Relaxed structures from a DFT study of the aqueous equilibrium [Al(C10H12N2O8)]⁻ + H2O ⇌ [Al(C10H12N2O8)(OH)]²⁻ + H⁺; ligand, in any protonation state: ethylenediaminetetraacetate

They can include metastable forms and fragments. Learned potentials proposed many of the starting structures.

A dissolved species (1 Al, 10 C, 12 H, 2 N and 8 O atoms, charge -1, singlet), relaxed in B3LYP-D4 in a continuum of water:
33
pbc="F F F"
Al -0.456 -0.582 -0.904
O -1.168 -1.817 0.334
C -1.83 -1.403 1.359
O -2.362 -2.143 2.191
C -1.946 0.109 1.49
N -1.093 0.82 0.501
C -1.891 1.752 -0.323
C -2.613 0.958 -1.423
O -2.097 -0.2 -1.703
O -3.598 1.43 -1.991
C 0.134 1.376 1.131
C 1.128 0.237 1.365
N 1.381 -0.452 0.071
C 2.295 0.331 -0.801
C 1.545 1.047 -1.914
O 0.305 0.72 -2.039
O 2.128 1.861 -2.636
C 1.8 -1.867 0.149
C 1.332 -2.596 -1.12
O 0.354 -2.029 -1.759
O 1.86 -3.653 -1.465
H -3.003 0.367 1.333
H -1.69 0.408 2.516
H -1.22 2.465 -0.822
H -2.617 2.323 0.273
H 0.559 2.13 0.455
H -0.102 1.876 2.082
H 0.722 -0.496 2.074
H 2.063 0.63 1.792
H 3.023 -0.338 -1.281
H 2.869 1.063 -0.213
H 2.886 -1.977 0.274
H 1.304 -2.349 1.004

A dissolved species (1 Al, 10 C, 14 H, 2 N and 9 O atoms, charge -1, singlet), relaxed in B3LYP-D4 in a continuum of water:
36
pbc="F F F"
Al -0.747 0.858 0.001
O -0.756 0.638 1.865
C 0.329 0.412 2.528
O 0.381 0.303 3.755
C 1.592 0.326 1.686
N 1.274 0.134 0.249
C 2.377 0.649 -0.615
C 2.867 2.093 -0.438
O 4.074 2.289 -0.68
O 2.053 3.024 -0.124
C 1.164 -1.333 -0.072
C -0.174 -1.93 0.329
N -1.262 -1.128 -0.284
C -2.578 -1.268 0.375
C -3.348 0.048 0.241
O -2.613 1.086 0
O -4.571 0.081 0.39
C -1.36 -1.335 -1.754
C -0.793 -0.159 -2.542
O -0.497 0.887 -1.844
O -0.666 -0.235 -3.765
H 2.253 -0.467 2.066
H 2.109 1.286 1.824
H 3.254 -0.002 -0.488
H 2.047 0.561 -1.66
H 1.984 -1.878 0.418
H 1.306 -1.441 -1.155
H -0.22 -2.977 -0.008
H -0.312 -1.927 1.417
H -3.162 -2.104 -0.035
H -2.43 -1.448 1.449
H -2.414 -1.436 -2.047
H -0.85 -2.261 -2.057
O -0.358 2.676 0.086
H 0.699 2.848 -0.002
H -0.656 3.126 0.892

A dissolved species with 12 outer waters (1 Al, 10 C, 36 H, 2 N and 20 O atoms, charge -1, singlet), relaxed in B3LYP-D4 in a continuum of water:
69
pbc="F F F"
Al 0.632 0.089 -1.125
O 0.478 1.827 -0.433
C -0.681 2.384 -0.585
O -1.024 3.416 0.002
C -1.653 1.66 -1.519
N -0.894 0.728 -2.378
C -0.26 1.436 -3.522
C 1.239 1.186 -3.578
O 1.738 0.582 -2.558
O 1.904 1.57 -4.547
C -1.626 -0.492 -2.821
C -0.613 -1.603 -3.099
N 0.218 -1.807 -1.881
C -0.517 -2.56 -0.828
C -0.939 -1.657 0.316
O -1.631 -2.101 1.245
O -0.527 -0.444 0.255
C 1.567 -2.37 -2.099
C 2.49 -1.878 -0.981
O 2.113 -0.79 -0.385
O 3.524 -2.49 -0.698
H -2.237 2.388 -2.099
H -2.347 1.094 -0.882
H -0.72 1.138 -4.475
H -0.403 2.522 -3.421
H -2.223 -0.286 -3.721
H -2.317 -0.787 -2.021
H 0.053 -1.328 -3.927
H -1.132 -2.53 -3.381
H 0.119 -3.351 -0.408
H -1.406 -3.053 -1.246
H 1.564 -3.468 -2.135
H 1.973 -1.996 -3.049
O 4.172 -4.923 -1.894
H 4.201 -5.557 -1.163
H 3.924 -4.07 -1.471
O -2.789 2.398 2.175
H -2.022 2.191 2.764
H -2.377 2.826 1.404
O -0.243 1.568 6.364
H -0.381 0.589 6.412
H -0.965 1.951 6.885
O 4.318 -2.451 2.049
H 4.142 -2.477 1.087
H 3.63 -1.834 2.375
O 0.69 2.738 -6.748
H 0.586 2.024 -7.393
H 1.105 2.307 -5.965
O -0.293 -1.005 3.504
H -0.489 -0.033 3.487
H -0.868 -1.4 2.816
O 1.658 2.164 2.151
H 1.283 2.15 1.246
H 1.977 1.241 2.284
O -3.768 -0.151 1.606
H -3.384 0.741 1.772
H -3.004 -0.756 1.562
O -3.394 4.757 -0.665
H -2.575 4.261 -0.446
H -4.102 4.256 -0.235
O -0.517 -1.181 6.225
H -1.394 -1.498 6.491
H -0.506 -1.246 5.238
O 2.239 -0.564 2.415
H 1.364 -0.825 2.789
H 2.152 -0.687 1.447
O -0.605 1.699 3.635
H -0.451 1.791 4.606
H 0.226 1.974 3.174

A dissolved species (1 Al, 10 C, 13 H, 2 N and 9 O atoms, charge -2, singlet), relaxed in B3LYP-D4 in a continuum of water:
35
pbc="F F F"
Al -0.719 -0.821 0.836
O -1.85 0.679 1.007
C -1.385 1.829 1.352
O -2.075 2.845 1.492
C 0.113 1.883 1.621
N 0.803 0.626 1.238
C 1.556 0.059 2.371
C 0.595 -0.709 3.28
O -0.502 -1.085 2.716
O 0.9 -0.956 4.452
C 1.595 0.782 -0.004
C 0.657 0.858 -1.197
N -0.268 -0.311 -1.235
C -1.521 0.007 -1.96
C -1.439 0.352 -3.46
O -2.55 0.65 -3.983
O -0.336 0.317 -4.061
C 0.394 -1.522 -1.773
C 1.016 -2.373 -0.676
O 1.82 -3.268 -0.964
O 0.627 -2.11 0.522
H 0.545 2.747 1.096
H 0.236 2.069 2.698
H 2.098 0.827 2.942
H 2.291 -0.666 1.994
H 2.273 -0.076 -0.09
H 2.217 1.691 0.038
H 0.042 1.767 -1.14
H 1.243 0.921 -2.123
H -2.002 0.851 -1.451
H -2.198 -0.852 -1.855
H -0.356 -2.156 -2.268
H 1.16 -1.274 -2.519
O -2.045 -1.976 0.529
H -2.936 -1.607 0.575

A dissolved species (1 Al, 10 C, 13 H, 2 N and 9 O atoms, charge -2, singlet), relaxed in B3LYP-D4 in a continuum of water:
35
pbc="F F F"
Al -0.757 -0.768 0.857
O -1.857 0.749 1.024
C -1.369 1.893 1.353
O -2.039 2.924 1.485
C 0.131 1.922 1.614
N 0.796 0.653 1.23
C 1.555 0.08 2.358
C 0.595 -0.669 3.282
O -0.517 -1.026 2.736
O 0.914 -0.919 4.45
C 1.577 0.789 -0.021
C 0.627 0.872 -1.205
N -0.316 -0.283 -1.227
C -1.568 0.05 -1.947
C -1.489 0.391 -3.448
O -2.592 0.736 -3.958
O -0.396 0.305 -4.063
C 0.326 -1.507 -1.76
C 0.949 -2.356 -0.663
O 1.744 -3.259 -0.95
O 0.568 -2.084 0.536
H 0.577 2.778 1.087
H 0.262 2.107 2.69
H 2.115 0.844 2.918
H 2.275 -0.657 1.975
H 2.24 -0.08 -0.11
H 2.213 1.688 0.007
H 0.026 1.79 -1.146
H 1.205 0.92 -2.137
H -2.036 0.9 -1.436
H -2.255 -0.8 -1.838
H -0.439 -2.136 -2.24
H 1.084 -1.277 -2.52
O -2.177 -1.819 0.602
H -1.972 -2.751 0.464

A dissolved species (1 Al, 10 C, 13 H, 2 N and 9 O atoms, charge -2, singlet), relaxed in B3LYP-D4 in a continuum of water:
35
pbc="F F F"
Al -0.588 -0.956 0.61
O -0.014 -2.753 0.879
C 1.222 -3.062 0.677
O 1.727 -4.152 0.968
C 2.074 -1.95 0.065
N 1.188 -0.978 -0.6
C 0.787 -1.447 -1.948
C -0.723 -1.418 -2.142
O -1.414 -1.227 -1.074
O -1.207 -1.6 -3.265
C 1.703 0.409 -0.626
C 0.539 1.362 -0.832
N -0.536 1.194 0.2
C -1.75 1.846 -0.365
C -3.044 1.939 0.462
O -3.138 1.397 1.596
O -3.96 2.59 -0.107
C -0.117 1.832 1.472
C 0.64 0.861 2.362
O 0.525 -0.381 2.051
O 1.285 1.279 3.333
H 2.605 -1.456 0.891
H 2.825 -2.37 -0.62
H 1.102 -2.491 -2.092
H 1.273 -0.854 -2.737
H 2.431 0.545 -1.441
H 2.227 0.607 0.317
H 0.898 2.403 -0.826
H 0.086 1.185 -1.816
H -1.493 2.879 -0.656
H -2.009 1.312 -1.289
H -1.01 2.128 2.036
H 0.488 2.734 1.292
O -2.085 -1.132 1.547
H -2.537 -0.275 1.675

A dissolved species with 12 outer waters (1 Al, 10 C, 37 H, 2 N and 21 O atoms, charge -2, singlet), relaxed in B3LYP-D4 in a continuum of water:
71
pbc="F F F"
Al 0.172 0.047 0.87
O -0.905 1.521 1.264
C -0.407 2.659 1.581
O -1.093 3.668 1.799
C 1.107 2.704 1.708
N 1.745 1.48 1.158
C 2.646 0.85 2.141
C 1.808 0.005 3.094
O 0.644 -0.314 2.67
O 2.258 -0.361 4.195
C 2.353 1.722 -0.172
C 1.253 1.85 -1.214
N 0.351 0.661 -1.192
C -1.004 0.965 -1.704
C -1.17 1.305 -3.187
O -2.377 1.389 -3.567
O -0.163 1.487 -3.914
C 0.954 -0.498 -1.894
C 1.705 -1.41 -0.943
O 2.469 -2.276 -1.386
O 1.456 -1.237 0.31
H 1.497 3.61 1.222
H 1.33 2.794 2.782
H 3.247 1.585 2.696
H 3.337 0.169 1.624
H 3.019 0.881 -0.403
H 2.967 2.636 -0.166
H 0.639 2.739 -1.016
H 1.7 1.979 -2.208
H -1.411 1.805 -1.128
H -1.639 0.101 -1.486
H 0.155 -1.112 -2.333
H 1.618 -0.185 -2.71
O -1.266 -1.017 0.784
H -1.21 -1.822 0.24
O -0.148 2.147 -6.534
H -0.158 1.924 -5.564
H 0.223 3.041 -6.582
O -4.113 -0.314 -2.239
H -3.559 0.368 -2.688
H -4.001 -0.136 -1.272
O 0.204 -1.934 5.289
H 0.971 -1.414 4.952
H 0.593 -2.728 5.684
O -1.305 -2.725 3.022
H -1.328 -2.008 2.344
H -0.817 -2.36 3.793
O 4.754 0.492 5.034
H 5.065 -0.192 5.646
H 3.87 0.175 4.734
O 0.823 -3.689 1.526
H 0.099 -3.469 2.16
H 1.157 -2.814 1.236
O -2.278 -2.369 -2.836
H -2.916 -1.675 -2.552
H -1.808 -2.646 -2.027
O -3.724 0.084 0.472
H -3.65 1.046 0.649
H -2.809 -0.287 0.603
O -3.662 2.901 0.907
H -4.331 3.215 1.534
H -2.801 3.203 1.279
O -1.008 -3.616 -0.569
H -0.306 -3.749 0.114
H -1.74 -4.18 -0.279
O 3.228 -4.479 0.15
H 2.489 -4.517 0.783
H 3.013 -3.682 -0.385
O -2.964 2.048 -6.165
H -2.054 2.154 -6.513
H -2.794 1.807 -5.221
